Relaxed point defects in In2CdGeN4 (Pmn21)

Each is one defect in a periodic cell, named by the atoms that it adds and removes. Nearby atoms may have rearranged, and its site needn't be the most stable one. Unless it was free, the lattice is the bulk crystal's, which may come from another functional.

One N vacancy (Cd8Ge8In16N31, charge +3), relaxed in r2SCAN:
63
Lattice="6.9923 5.8775 -5.5825 6.9923 -5.8775 -5.5825 -6.9923 5.8775 -5.5825" pbc="T T T"
N 6.989 5.088 -14.495
In 5.206 3.895 -13.954
In 8.74 3.932 -13.924
N 7.002 1.137 -12.09
N 1.947 4.002 -11.824
N 5.031 3.967 -11.815
N 8.948 3.954 -11.792
N 1.958 9.845 -11.797
N 3.538 0.75 -11.676
N 10.487 0.739 -11.715
N 3.506 6.628 -11.693
In 1.835 1.929 -11.596
In 5.267 1.93 -11.159
In 8.759 1.902 -11.165
Ge 3.503 4.833 -11.174
In 1.758 7.792 -11.167
Cd 7 4.88 -11.14
N 3.473 -1.129 -9.275
N 10.495 -1.12 -9.284
N 3.5 4.683 -9.302
N -1.497 1.943 -9.035
N 8.538 1.926 -9.02
N 5.5 1.955 -9.025
N -1.53 7.773 -9.033
N 1.544 7.779 -9.018
N 6.959 -0.729 -8.909
N -0.024 5.13 -8.923
N 6.996 5.126 -8.904
In 5.263 -1.93 -8.363
In 8.699 -1.849 -8.425
Cd 10.433 0.947 -8.373
Ge 7.017 1.063 -8.363
In 8.731 3.965 -8.365
Cd 3.517 6.847 -8.396
Ge -0.001 6.944 -8.367
Cd 3.768 0.821 -8.309
In -1.746 3.987 -8.339
In 5.276 3.974 -8.346
Ge -0.338 0.837 -8.209
In 1.767 4.3 -8.247
N 6.974 -4.755 -6.497
N -0.003 1.148 -6.462
N 6.997 1.144 -6.502
N 5.023 -1.922 -6.221
N -1.974 3.965 -6.204
N 1.956 3.954 -6.183
N 5.032 3.958 -6.21
N 3.486 0.746 -6.115
In 5.214 -3.966 -5.613
Ge 3.49 -1.066 -5.571
Cd 6.966 -0.934 -5.611
In 5.245 1.914 -5.59
Ge -3.512 4.825 -5.564
Ge 3.522 4.838 -5.563
Cd 6.997 4.916 -5.614
Cd -0.04 4.957 -5.573
In -1.797 1.94 -5.543
In 1.786 1.906 -5.538
N 3.501 -1.16 -3.708
N -1.533 1.914 -3.422
N 1.545 1.927 -3.375
Cd 3.538 0.903 -2.848
Ge -0.011 1.031 -2.799

One N vacancy (Cd8Ge8In16N31, charge +1), relaxed in r2SCAN:
63
Lattice="6.9923 5.8775 -5.5825 6.9923 -5.8775 -5.5825 -6.9923 5.8775 -5.5825" pbc="T T T"
N 6.991 5.104 -14.492
In 5.242 3.978 -13.944
In 8.74 3.978 -13.944
N 6.992 1.156 -12.069
N 1.946 3.964 -11.786
N 5.017 3.954 -11.794
N 8.966 3.954 -11.794
N 1.97 9.838 -11.804
N 3.495 0.752 -11.694
N 10.487 0.752 -11.694
N 3.503 6.627 -11.696
In 1.758 1.899 -11.164
Cd 6.991 4.933 -11.176
In 1.774 7.792 -11.183
In 5.211 1.911 -11.137
In 8.772 1.912 -11.136
Ge 3.487 4.835 -11.148
N 3.5 -1.152 -9.297
N 10.482 -1.151 -9.297
N 3.445 4.724 -9.277
N -1.525 1.905 -9.012
N 1.523 1.906 -9.012
N 5.456 1.916 -8.993
N 8.525 1.916 -8.992
N -1.542 7.778 -9.02
N 1.541 7.778 -9.021
N 6.991 -0.749 -8.885
N 6.991 5.117 -8.905
In 5.259 -1.918 -8.366
In 8.723 -1.918 -8.366
Cd 3.491 0.943 -8.389
Cd 10.491 0.944 -8.389
Ge 0 1.026 -8.362
In -1.643 3.978 -8.404
In 1.642 3.978 -8.405
In 5.238 3.97 -8.369
In 8.744 3.97 -8.37
Cd 3.517 6.811 -8.381
Ge 6.991 1.044 -8.348
Ge -0.001 7.025 -8.329
N 6.991 -4.733 -6.507
N -0.001 1.131 -6.499
N 6.991 1.12 -6.468
N -1.942 3.978 -6.253
N 1.941 3.977 -6.254
N 5.045 -1.914 -6.204
N 5.022 3.961 -6.221
N 3.489 0.749 -6.113
In 5.232 -3.979 -5.581
Ge 3.504 -1.043 -5.565
Cd 6.991 -0.97 -5.607
In -1.757 1.921 -5.596
In 1.756 1.921 -5.596
In 5.216 1.915 -5.6
Ge -3.487 4.831 -5.589
Ge 3.486 4.831 -5.589
Cd 0 4.934 -5.553
Cd 6.991 4.933 -5.608
N 3.545 -1.155 -3.694
N -1.535 1.916 -3.441
N 1.532 1.916 -3.441
Cd 3.474 0.933 -2.799
Ge -0.001 1.044 -2.793

One N vacancy (Cd8Ge8In16N31, charge -1), loosely relaxed in r2SCAN:
63
Lattice="6.9923 5.8775 -5.5825 6.9923 -5.8775 -5.5825 -6.9923 5.8775 -5.5825" pbc="T T T"
N 6.991 5.123 -14.49
In 5.26 3.96 -13.97
In 8.726 3.961 -13.974
N 6.994 1.156 -12.084
N 1.992 3.978 -11.793
N 5.081 3.998 -11.801
N 8.91 3.998 -11.806
N 1.986 9.834 -11.798
N 3.546 0.723 -11.697
N 10.438 0.721 -11.705
N 3.576 6.65 -11.687
In 1.792 1.901 -11.179
In 5.244 1.931 -11.154
In 8.744 1.932 -11.156
Ge 3.527 4.847 -11.152
Cd 6.998 5.07 -11.181
In 1.801 7.785 -11.168
N 3.507 -1.147 -9.287
N 10.48 -1.146 -9.285
N 3.504 4.733 -9.288
N -1.55 1.92 -9.046
N 1.536 1.914 -9.033
N 5.46 1.922 -9.001
N 8.523 1.925 -9.004
N -1.532 7.786 -9.021
N 1.536 7.787 -9.023
N 6.995 -0.735 -8.91
N 0.002 5.128 -8.901
N 6.994 5.135 -8.894
In 5.268 -1.905 -8.364
In 8.721 -1.903 -8.357
Cd 3.487 0.949 -8.39
Cd 10.494 0.95 -8.391
Ge -0.013 1.057 -8.359
Ge 6.993 1.054 -8.354
In -1.736 3.958 -8.386
In 1.738 3.955 -8.381
In 5.262 3.973 -8.358
In 8.726 3.975 -8.36
Cd 3.497 6.821 -8.391
Ge 0.003 6.924 -8.37
N 6.992 -4.736 -6.466
N 6.995 1.145 -6.48
N 5.005 -1.898 -6.219
N -1.926 3.897 -6.225
N 1.931 3.895 -6.22
N 5.01 3.956 -6.214
N 3.423 0.775 -6.104
In 5.196 -3.975 -5.606
Ge 3.471 -1.029 -5.574
Cd 6.993 -0.956 -5.591
In -1.587 1.844 -5.562
In 5.198 1.908 -5.585
Ge -3.456 4.797 -5.571
Ge 3.46 4.798 -5.57
Cd 0.002 4.949 -5.602
Cd 6.993 4.925 -5.596
In 1.6 1.845 -5.543
N 3.49 -1.141 -3.709
N -1.536 1.919 -3.383
N 1.545 1.921 -3.368
Cd 3.501 0.942 -2.802
Ge 0.003 1.051 -2.742

One N vacancy (Cd8Ge8In16N31, charge +2, atomic moments summing to 0.6 μB), relaxed in r2SCAN:
63
Lattice="6.9923 5.8775 -5.5825 6.9923 -5.8775 -5.5825 -6.9923 5.8775 -5.5825" pbc="T T T"
N 7.004 5.116 -14.495
In 5.236 3.918 -13.965
In 8.736 3.936 -13.933
N 7.003 1.135 -12.087
N 1.956 3.989 -11.804
N 5.038 3.967 -11.821
N 8.947 3.957 -11.794
N 1.962 9.844 -11.799
N 10.484 0.74 -11.703
N 3.511 0.759 -11.668
N 3.508 6.631 -11.701
In 1.799 1.936 -11.319
In 5.262 1.923 -11.169
In 8.757 1.904 -11.161
Ge 3.511 4.837 -11.172
Cd 6.998 4.905 -11.152
In 1.759 7.791 -11.171
N 3.475 -1.115 -9.272
N 10.491 -1.146 -9.295
N 3.503 4.707 -9.301
N -1.53 1.937 -9.026
N 5.48 1.944 -9.025
N 8.531 1.929 -9.014
N -1.517 7.763 -9.021
N 1.544 7.781 -9.022
N 6.98 -0.737 -8.916
N 0.004 5.099 -8.91
N 6.997 5.141 -8.898
In 5.26 -1.909 -8.368
In 8.709 -1.884 -8.389
Cd 3.627 0.905 -8.361
Cd 10.447 0.929 -8.387
Ge 7.005 1.055 -8.366
In -1.75 3.993 -8.351
In 1.755 4.018 -8.358
In 5.279 3.977 -8.357
In 8.731 3.975 -8.368
Cd 3.492 6.815 -8.385
Ge 0.02 6.911 -8.365
Ge -0.192 0.942 -8.277
N 6.989 -4.73 -6.481
N 6.993 1.144 -6.503
N -0.005 1.151 -6.472
N 5.022 -1.914 -6.222
N 1.963 3.94 -6.23
N -1.97 3.972 -6.206
N 5.037 3.957 -6.215
N 3.482 0.753 -6.134
In 5.209 -3.962 -5.608
Ge 3.488 -1.051 -5.577
Cd 6.968 -0.929 -5.601
In 5.236 1.909 -5.586
Ge -3.508 4.829 -5.561
Ge 3.507 4.826 -5.583
Cd -0.001 4.94 -5.599
Cd 6.996 4.926 -5.614
In -1.788 1.937 -5.546
In 1.776 1.91 -5.541
N 3.496 -1.131 -3.709
N -1.54 1.918 -3.411
N 1.54 1.928 -3.401
Cd 3.51 0.939 -2.811
Ge 0.002 1.053 -2.78

One Cd vacancy (Cd7Ge8In16N32, charge -2), relaxed in r2SCAN:
63
Lattice="6.9923 5.8775 -5.5825 6.9923 -5.8775 -5.5825 -6.9923 5.8775 -5.5825" pbc="T T T"
N 6.993 5.131 -14.495
In 5.253 3.962 -13.969
In 8.734 3.962 -13.969
N 6.993 1.172 -12.066
N 2.059 3.918 -11.81
N 5.086 3.976 -11.813
N 8.901 3.976 -11.813
N 1.977 9.794 -11.771
N 3.479 0.737 -11.696
N 10.507 0.737 -11.697
N 3.524 6.619 -11.698
In 1.746 1.945 -11.17
In 5.215 1.919 -11.187
In 8.772 1.918 -11.187
Ge 3.523 4.81 -11.171
Cd 6.993 4.952 -11.157
In 1.732 7.687 -11.156
N 3.52 -1.155 -9.287
N 10.467 -1.155 -9.288
N 3.533 4.735 -9.293
N 6.994 -0.731 -8.957
N -1.535 1.91 -9.012
N 1.537 1.91 -9.013
N 5.447 1.914 -9.048
N 8.539 1.914 -9.049
N -1.536 7.787 -9.002
N 1.538 7.787 -9.001
N 6.993 5.119 -8.881
N 0.001 5.14 -8.847
In -1.708 3.998 -8.458
In 1.71 3.998 -8.458
Cd 3.497 0.94 -8.392
Cd 10.489 0.94 -8.392
Ge 0.001 1.051 -8.365
Ge 6.993 1.061 -8.378
Cd 3.518 6.822 -8.389
Ge 0.001 6.901 -8.356
In 5.295 -1.875 -8.297
In 8.692 -1.876 -8.297
In 5.26 3.936 -8.336
In 8.727 3.936 -8.336
N 6.993 1.295 -6.574
N 6.993 -4.764 -6.494
N 0.001 1.157 -6.495
N -1.967 3.964 -6.268
N 1.97 3.964 -6.269
N 4.936 -1.96 -6.227
N 5.018 3.916 -6.188
N 3.47 0.741 -6.116
In 5.249 -3.933 -5.586
Ge 3.471 -1.067 -5.589
In 5.262 1.809 -5.574
In -1.763 1.941 -5.583
In 1.765 1.941 -5.584
Ge -3.488 4.816 -5.576
Ge 3.49 4.816 -5.577
Cd 0.001 4.935 -5.642
Cd 6.994 4.893 -5.607
N 3.461 -1.142 -3.71
N -1.52 1.939 -3.429
N 1.523 1.939 -3.429
Cd 3.477 0.945 -2.806
Ge 0.002 1.047 -2.782

One Cd vacancy (Cd7Ge8In16N32, charge -1, atomic moments summing to 0.7 μB), loosely relaxed in r2SCAN:
63
Lattice="6.9923 5.8775 -5.5825 6.9923 -5.8775 -5.5825 -6.9923 5.8775 -5.5825" pbc="T T T"
N 6.993 5.137 -14.493
In 5.26 3.959 -13.982
In 8.728 3.961 -13.98
N 6.994 1.172 -12.078
N 2.141 3.873 -11.856
N 5.065 3.96 -11.821
N 8.915 3.963 -11.82
N 1.973 9.802 -11.773
N 3.483 0.743 -11.697
N 10.502 0.74 -11.696
N 3.52 6.632 -11.694
In 5.226 1.903 -11.179
In 8.762 1.905 -11.18
Cd 6.99 4.957 -11.16
In 1.722 7.704 -11.156
In 1.745 1.907 -11.149
Ge 3.548 4.847 -11.143
N 3.513 -1.144 -9.286
N 10.475 -1.145 -9.285
N 3.529 4.735 -9.281
N 6.992 -0.726 -8.956
N -1.536 1.917 -9.005
N 1.538 1.918 -9.005
N 5.45 1.914 -9.044
N 8.538 1.914 -9.044
N -1.535 7.786 -9.004
N 1.539 7.788 -9.003
N 0.003 5.134 -8.866
N 6.993 5.123 -8.89
Cd 3.5 0.948 -8.387
Cd 10.486 0.948 -8.387
Ge 0.001 1.055 -8.361
Ge 6.994 1.065 -8.369
In -1.705 4.001 -8.437
In 1.709 4 -8.433
Cd 3.511 6.828 -8.386
Ge 0.002 6.897 -8.368
In 5.293 -1.874 -8.344
In 8.692 -1.873 -8.35
In 5.266 3.935 -8.333
In 8.722 3.936 -8.334
N 6.995 1.249 -6.558
N 6.993 -4.757 -6.494
N 0.001 1.155 -6.49
N 4.853 -2.008 -6.273
N -1.968 3.973 -6.256
N 1.971 3.969 -6.254
N 5.023 3.922 -6.19
N 3.476 0.751 -6.112
In 5.247 -3.969 -5.568
Ge 3.447 -1.036 -5.564
In 5.273 1.822 -5.575
In -1.762 1.949 -5.582
In 1.765 1.945 -5.582
Ge -3.494 4.82 -5.575
Ge 3.496 4.818 -5.575
Cd 0.001 4.943 -5.65
Cd 6.993 4.894 -5.605
N 3.466 -1.144 -3.701
N -1.523 1.938 -3.426
N 1.526 1.937 -3.425
Cd 3.484 0.948 -2.805
Ge 0.001 1.049 -2.783

One Ge vacancy (Cd8Ge7In16N32, charge -4), relaxed in r2SCAN:
63
Lattice="6.9923 5.8775 -5.5825 6.9923 -5.8775 -5.5825 -6.9923 5.8775 -5.5825" pbc="T T T"
N 6.993 4.954 -14.571
In 5.303 3.993 -13.958
In 8.683 3.994 -13.958
Cd 3.528 6.811 -13.957
N 6.994 1.166 -12.065
N 4.991 3.934 -11.797
N 8.996 3.934 -11.797
N 1.947 3.992 -11.814
N 1.991 9.823 -11.833
N 3.488 0.729 -11.712
N 10.499 0.728 -11.712
N 3.476 6.635 -11.68
In 5.198 1.899 -11.156
In 8.789 1.899 -11.156
Cd 6.993 4.961 -11.239
In 1.742 1.913 -11.084
Ge 3.484 4.841 -11.144
Cd 0.001 4.94 -11.147
In 1.767 7.805 -11.133
Cd 0.001 10.849 -11.135
N 3.504 -1.179 -9.293
N 10.482 -1.18 -9.293
N 3.52 4.802 -9.281
N 5.474 1.909 -9.015
N 8.512 1.91 -9.015
N -1.733 1.984 -9.036
N 1.734 1.984 -9.037
N -1.555 7.75 -8.992
N 1.557 7.751 -8.991
N 6.993 -0.736 -8.905
N 0.001 5.128 -8.876
N 6.993 5.115 -8.879
In 5.26 -1.911 -8.364
In 8.725 -1.911 -8.365
Cd 3.466 0.934 -8.375
Ge 6.993 1.056 -8.358
In -1.738 3.919 -8.382
In 1.74 3.919 -8.382
In 5.247 3.961 -8.39
In 8.74 3.961 -8.39
Cd 3.522 6.842 -8.376
Ge 0.001 6.92 -8.358
N 6.993 -4.713 -6.512
N 6.993 1.163 -6.486
N 0 1.1 -6.383
N 5.048 -1.886 -6.23
N 5.004 3.945 -6.25
N -1.947 3.977 -6.21
N 1.949 3.977 -6.21
N 3.518 0.758 -6.098
Ge 3.511 -1.035 -5.561
In -1.717 1.89 -5.628
In 1.719 1.89 -5.629
In 5.227 1.928 -5.551
Ge -3.485 4.82 -5.576
Ge 3.487 4.82 -5.576
Cd 0.001 4.928 -5.609
In 5.253 -3.965 -5.501
N 3.475 -1.075 -3.698
N -1.537 1.936 -3.416
N 1.538 1.936 -3.417
Cd 3.471 0.966 -2.794
Ge 0.001 1.055 -2.794

One Ge vacancy (Cd8Ge7In16N32, charge -3, atomic moments summing to 0.7 μB), loosely relaxed in r2SCAN:
63
Lattice="6.9923 5.8775 -5.5825 6.9923 -5.8775 -5.5825 -6.9923 5.8775 -5.5825" pbc="T T T"
N 6.994 4.768 -14.636
Cd 3.518 6.833 -13.951
In 5.2 3.979 -13.9
In 8.787 3.977 -13.901
N 6.992 1.176 -12.057
N 4.99 3.943 -11.767
N 8.996 3.941 -11.767
N 1.947 3.994 -11.823
N 1.974 9.838 -11.812
N 3.497 0.729 -11.726
N 10.489 0.731 -11.725
N 3.475 6.637 -11.671
Cd 0.002 4.943 -11.152
Cd 6.993 4.955 -11.18
In 1.759 1.923 -11.099
In 5.198 1.895 -11.14
In 8.786 1.893 -11.14
Ge 3.467 4.847 -11.129
In 1.77 7.808 -11.14
N 3.522 -1.157 -9.296
N 10.465 -1.156 -9.298
N 3.492 4.795 -9.267
N -1.701 1.939 -9.044
N 1.707 1.939 -9.05
N 5.474 1.923 -9.004
N 8.513 1.923 -9.004
N -1.537 7.8 -8.992
N 1.539 7.798 -8.992
N 6.993 -0.722 -8.914
N 0.001 5.145 -8.879
N 6.992 5.119 -8.85
In 5.277 -1.909 -8.372
In 8.71 -1.906 -8.374
Cd 3.475 0.956 -8.37
Ge 6.994 1.066 -8.353
In -1.716 3.887 -8.384
In 1.716 3.882 -8.387
In 5.233 3.97 -8.383
In 8.75 3.971 -8.382
Cd 3.516 6.844 -8.39
Ge 0 6.934 -8.345
N 6.995 -4.686 -6.515
N 6.994 1.168 -6.48
N 0 1.057 -6.435
N 5.047 -1.885 -6.237
N -1.949 3.964 -6.215
N 1.95 3.964 -6.216
N 5.022 3.961 -6.23
N 3.519 0.76 -6.09
Cd 6.994 5.005 -5.652
In -1.702 1.875 -5.639
In 1.704 1.875 -5.639
In 5.225 1.931 -5.558
Ge -3.479 4.825 -5.583
Ge 3.481 4.825 -5.585
Cd 0 4.93 -5.616
In 5.238 -3.957 -5.516
Ge 3.526 -1.029 -5.548
N 3.5 -1.084 -3.685
N -1.537 1.937 -3.428
N 1.539 1.938 -3.428
Cd 3.479 0.966 -2.807
Ge 0.001 1.066 -2.797

One In vacancy (Cd8Ge8In15N32, charge -3), loosely relaxed in r2SCAN:
63
Lattice="6.9923 5.8775 -5.5825 6.9923 -5.8775 -5.5825 -6.9923 5.8775 -5.5825" pbc="T T T"
N 6.992 5.122 -14.485
In 5.257 3.964 -13.97
In 8.731 3.972 -13.969
N 6.984 1.186 -12.071
N 5.022 3.963 -11.819
N 8.968 3.96 -11.815
N 1.95 4.063 -11.792
N 2.007 9.796 -11.804
N 3.542 0.678 -11.716
N 10.497 0.771 -11.658
N 3.513 6.66 -11.697
In 5.132 1.903 -11.184
In 8.757 1.917 -11.156
Ge 3.47 4.838 -11.182
Cd 0.029 4.882 -11.187
Cd 6.978 4.883 -11.163
In 1.758 7.764 -11.164
Cd 0.157 10.996 -11.18
N 3.519 -1.201 -9.305
N 10.466 -1.167 -9.284
N 3.524 4.768 -9.294
N -1.538 1.902 -9.002
N 5.466 1.926 -9.022
N 8.524 1.912 -9.006
N -1.563 7.784 -9.008
N 1.519 7.789 -9.009
N 7.004 -0.758 -8.911
N -0.016 5.141 -8.901
N 6.994 5.106 -8.914
N 1.549 1.901 -8.753
Cd 3.464 0.94 -8.525
In 1.736 3.935 -8.477
In 5.276 -1.921 -8.359
Cd 10.488 0.917 -8.386
Ge 6.983 1.038 -8.366
In -1.736 3.96 -8.374
In 8.725 3.964 -8.356
Cd 3.493 6.821 -8.354
Ge -0.024 6.929 -8.355
In 8.727 -1.994 -8.28
Ge 0.014 1.048 -8.327
In 5.258 3.969 -8.34
N 7.006 -4.688 -6.546
N 6.973 1.156 -6.499
N -0.05 1.061 -6.445
N 1.977 4.004 -6.27
N 5.025 -1.912 -6.209
N 3.508 0.747 -6.15
N -1.903 3.916 -6.228
N 5.065 3.989 -6.186
In 1.749 1.927 -5.699
In 5.319 -3.976 -5.589
Ge 3.501 -1.031 -5.576
In -1.76 1.898 -5.555
In 5.214 1.922 -5.578
Ge -3.443 4.825 -5.603
Ge 3.5 4.837 -5.569
Cd 0.025 4.951 -5.606
N 3.489 -1.144 -3.707
N 1.49 1.911 -3.536
N -1.563 1.916 -3.429
Ge -0.013 1.046 -2.771
Cd 3.387 0.963 -2.718

One In vacancy (Cd8Ge8In15N32, charge -2, atomic moments summing to 0.7 μB), loosely relaxed in r2SCAN:
63
Lattice="6.9923 5.8775 -5.5825 6.9923 -5.8775 -5.5825 -6.9923 5.8775 -5.5825" pbc="T T T"
N 6.995 5.126 -14.486
In 5.269 3.961 -13.972
In 8.73 3.973 -13.965
N 7 1.172 -12.07
N 1.928 4.201 -11.866
N 5.021 3.936 -11.814
N 8.964 3.955 -11.814
N 1.995 9.808 -11.808
N 3.576 0.683 -11.737
N 10.504 0.766 -11.66
N 3.479 6.622 -11.701
In 5.168 1.878 -11.165
In 8.766 1.912 -11.154
Cd 6.989 4.881 -11.161
In 1.751 7.786 -11.154
Cd 0.152 11.008 -11.18
Ge 3.533 4.833 -11.138
N 3.51 -1.188 -9.307
N 10.48 -1.161 -9.278
N 3.516 4.739 -9.276
N -1.534 1.908 -9.005
N 5.474 1.92 -9.008
N 8.528 1.907 -9.001
N -1.554 7.786 -9.009
N 1.528 7.788 -9.005
N 6.996 -0.764 -8.905
N -0.014 5.14 -8.897
N 6.993 5.111 -8.911
N 1.552 1.915 -8.745
Cd 3.466 0.945 -8.52
In 8.715 -1.996 -8.394
In 5.26 -1.929 -8.368
Cd 10.496 0.929 -8.398
Ge 6.992 1.033 -8.359
In 1.723 3.946 -8.417
In -1.742 3.96 -8.366
In 8.726 3.965 -8.362
Ge -0.017 6.932 -8.353
Ge 0.013 1.051 -8.336
In 5.273 3.96 -8.328
Cd 3.494 6.818 -8.348
N 7.009 -4.671 -6.547
N -0.061 1.055 -6.452
N 6.982 1.138 -6.488
N 5.017 -1.92 -6.221
N -1.933 3.902 -6.223
N 1.973 4 -6.23
N 5.076 3.992 -6.181
N 3.512 0.743 -6.15
In 1.75 1.907 -5.714
In 5.314 -3.973 -5.587
Ge 3.496 -1.036 -5.577
Cd 6.946 -0.963 -5.578
In -1.77 1.886 -5.564
In 5.212 1.923 -5.577
Ge -3.459 4.836 -5.602
Ge 3.509 4.838 -5.566
Cd 0.001 4.944 -5.61
N 3.49 -1.151 -3.711
N 1.499 1.895 -3.539
N -1.562 1.908 -3.44
Ge -0.014 1.048 -2.773
Cd 3.406 0.952 -2.734

One interstitial N atom (Cd8Ge8In16N33, charge +1, atomic moments summing to 1.4 μB), loosely relaxed in r2SCAN:
65
Lattice="6.9923 5.8775 -5.5825 6.9923 -5.8775 -5.5825 -6.9923 5.8775 -5.5825" pbc="T T T"
N 6.982 5.112 -14.472
In 5.253 3.961 -13.942
In 8.713 3.955 -13.928
N 2.269 4.142 -12.086
N 6.971 1.176 -12.043
N 5.119 3.981 -11.785
N 8.933 3.95 -11.784
N 1.96 9.835 -11.77
N 3.491 0.738 -11.67
N 10.471 0.766 -11.688
N 3.553 6.712 -11.679
N 1.346 3.692 -11.304
In 5.209 1.922 -11.128
In 8.74 1.913 -11.13
Cd 7.048 4.942 -11.132
Ge 3.727 4.973 -11.114
In 1.765 7.787 -11.128
In 1.672 1.556 -10.994
N 3.487 -1.164 -9.259
N 10.51 -1.131 -9.317
N 3.502 4.736 -9.3
N -1.523 1.91 -8.989
N 5.452 1.908 -8.99
N 8.528 1.904 -8.979
N -1.552 7.791 -8.985
N 1.52 7.782 -8.988
N 6.957 -0.742 -8.897
N 1.554 1.837 -8.894
N 6.993 5.109 -8.881
N -0.033 5.136 -8.826
In 8.689 -1.911 -8.627
Cd 10.492 0.942 -8.38
In 1.711 3.942 -8.424
In 5.262 3.954 -8.364
Cd 3.481 6.829 -8.356
In 5.247 -1.925 -8.338
Cd 3.541 0.902 -8.322
Ge -0.023 1.014 -8.304
Ge 6.99 1.05 -8.344
In -1.759 3.942 -8.328
In 8.721 3.953 -8.333
Ge -0.015 6.936 -8.32
N 6.939 -4.828 -6.473
N 6.978 1.191 -6.474
N -0.019 1.132 -6.449
N 4.958 -1.947 -6.208
N -1.959 3.98 -6.19
N 1.951 3.963 -6.233
N 5.001 3.957 -6.238
N 3.497 0.732 -6.067
In 5.222 -3.977 -5.552
In 1.763 1.899 -5.606
Ge 3.487 4.848 -5.602
Cd 6.945 4.837 -5.573
Cd -0.009 4.966 -5.628
Ge 3.451 -1.065 -5.538
Cd 6.635 -0.743 -5.459
In -1.72 1.973 -5.518
In 5.188 1.951 -5.548
Ge -3.492 4.811 -5.539
N 3.484 -1.158 -3.671
N -1.536 1.907 -3.379
N 1.523 1.889 -3.428
Cd 3.481 0.935 -2.785
Ge -0.007 1.02 -2.758

One interstitial N atom (Cd8Ge8In16N33, charge +3), loosely relaxed in r2SCAN:
65
Lattice="6.9923 5.8775 -5.5825 6.9923 -5.8775 -5.5825 -6.9923 5.8775 -5.5825" pbc="T T T"
N 6.993 5.014 -14.463
In 5.211 3.897 -13.945
In 8.775 3.897 -13.944
N 6.993 1.163 -12.086
N 1.968 4.002 -11.837
N 5.031 3.956 -11.814
N 8.956 3.956 -11.814
N 1.956 9.845 -11.793
N 3.534 0.736 -11.714
N 10.453 0.736 -11.715
N 3.512 6.638 -11.713
In 1.834 1.932 -11.439
In 5.245 1.92 -11.166
In 8.742 1.92 -11.166
Ge 3.511 4.829 -11.181
In 1.748 7.797 -11.173
Cd 6.993 4.822 -11.111
N 0.005 2.56 -9.668
N 3.486 -1.119 -9.293
N 10.5 -1.118 -9.293
N 3.522 4.733 -9.315
N -1.105 2.048 -9.173
N 1.112 2.048 -9.168
N 5.477 1.957 -9.03
N 8.508 1.957 -9.03
N -1.542 7.774 -9.036
N 1.544 7.774 -9.035
N 6.993 -0.715 -8.941
N 6.993 5.123 -8.898
N 0.001 5.172 -8.889
In 5.287 -1.887 -8.405
In 8.699 -1.888 -8.405
Ge 6.993 1.069 -8.373
In 8.719 3.983 -8.35
Cd 3.494 6.828 -8.427
Ge 0.001 6.963 -8.362
Cd 3.727 0.843 -8.327
Cd 10.256 0.842 -8.325
In 5.268 3.983 -8.35
In -1.782 4.179 -8.318
In 1.785 4.18 -8.317
Ge 0.002 0.761 -8.117
N 6.992 -4.75 -6.527
N 6.993 1.144 -6.513
N 0 1.085 -6.355
N 5.027 -1.876 -6.254
N -1.964 3.951 -6.215
N 1.967 3.951 -6.214
N 5.039 3.969 -6.21
N 3.482 0.761 -6.131
In 5.159 -3.946 -5.854
Ge 3.483 -1.048 -5.599
Cd 6.994 -0.931 -5.589
In 5.246 1.918 -5.591
Ge -3.512 4.828 -5.576
Ge 3.514 4.828 -5.576
Cd 6.994 4.945 -5.6
Cd 0.001 4.965 -5.606
In -1.79 1.924 -5.535
In 1.791 1.924 -5.535
N 3.473 -1.144 -3.732
N -1.538 1.93 -3.405
N 1.54 1.929 -3.404
Ge 0.001 1.031 -2.812
Cd 3.501 0.95 -2.843

One interstitial N atom (Cd8Ge8In16N33, charge -1), loosely relaxed in r2SCAN:
65
Lattice="6.9923 5.8775 -5.5825 6.9923 -5.8775 -5.5825 -6.9923 5.8775 -5.5825" pbc="T T T"
N 6.887 5.04 -14.51
In 5.16 3.946 -13.953
In 8.702 4.042 -13.974
N 6.98 1.211 -12.082
N 1.974 4.069 -11.95
N 3.511 0.722 -11.799
N 4.982 3.951 -11.812
N 8.974 3.983 -11.827
N 3.44 6.692 -11.752
N 1.95 9.848 -11.802
N 10.527 0.808 -11.685
In 1.834 2.001 -11.333
In 5.182 1.909 -11.173
In 8.767 1.941 -11.182
Ge 3.484 4.902 -11.209
In 1.721 7.811 -11.155
Cd 6.97 4.806 -11.108
N 1.588 2.499 -9.369
N 3.513 -1.202 -9.338
N 10.46 -1.09 -9.329
N 3.594 4.975 -9.344
N -1.515 1.88 -8.987
N 5.442 1.947 -9.029
N 8.502 1.941 -9.042
N -1.592 7.821 -9.025
N 1.498 7.855 -9.009
N 6.959 -0.705 -8.946
N 7.003 5.113 -8.876
N -0.04 5.246 -8.934
In 8.694 -1.906 -8.502
In 5.276 -1.892 -8.355
Cd 10.46 0.98 -8.415
Ge 6.983 1.078 -8.382
In -1.662 3.946 -8.392
In 5.223 4.003 -8.399
In 8.736 3.966 -8.358
In 1.804 4.293 -8.415
Ge -0.053 7.011 -8.368
Cd 3.498 6.987 -8.352
Cd 3.627 0.832 -8.338
N 1.557 1.554 -8.307
Ge -0.145 0.878 -8.194
N 7.04 -4.717 -6.569
N 6.967 1.174 -6.518
N -0.205 0.96 -6.334
N -1.951 3.958 -6.25
N 5.014 3.993 -6.252
N 1.947 4.058 -6.275
N 5.052 -1.921 -6.21
N 3.534 0.739 -6.036
In 1.699 1.907 -5.888
In 5.324 -3.96 -5.559
Ge 3.518 -1.056 -5.556
Cd 7.022 -0.94 -5.608
In 5.219 1.951 -5.586
Ge -3.489 4.829 -5.619
Ge 3.493 4.876 -5.603
Cd -0.027 4.979 -5.629
Cd 6.988 4.982 -5.62
In -1.849 1.934 -5.524
N 3.523 -1.221 -3.698
N 1.51 1.931 -3.598
N -1.527 1.964 -3.409
Cd 3.44 0.92 -2.935
Ge 0.016 1.06 -2.855
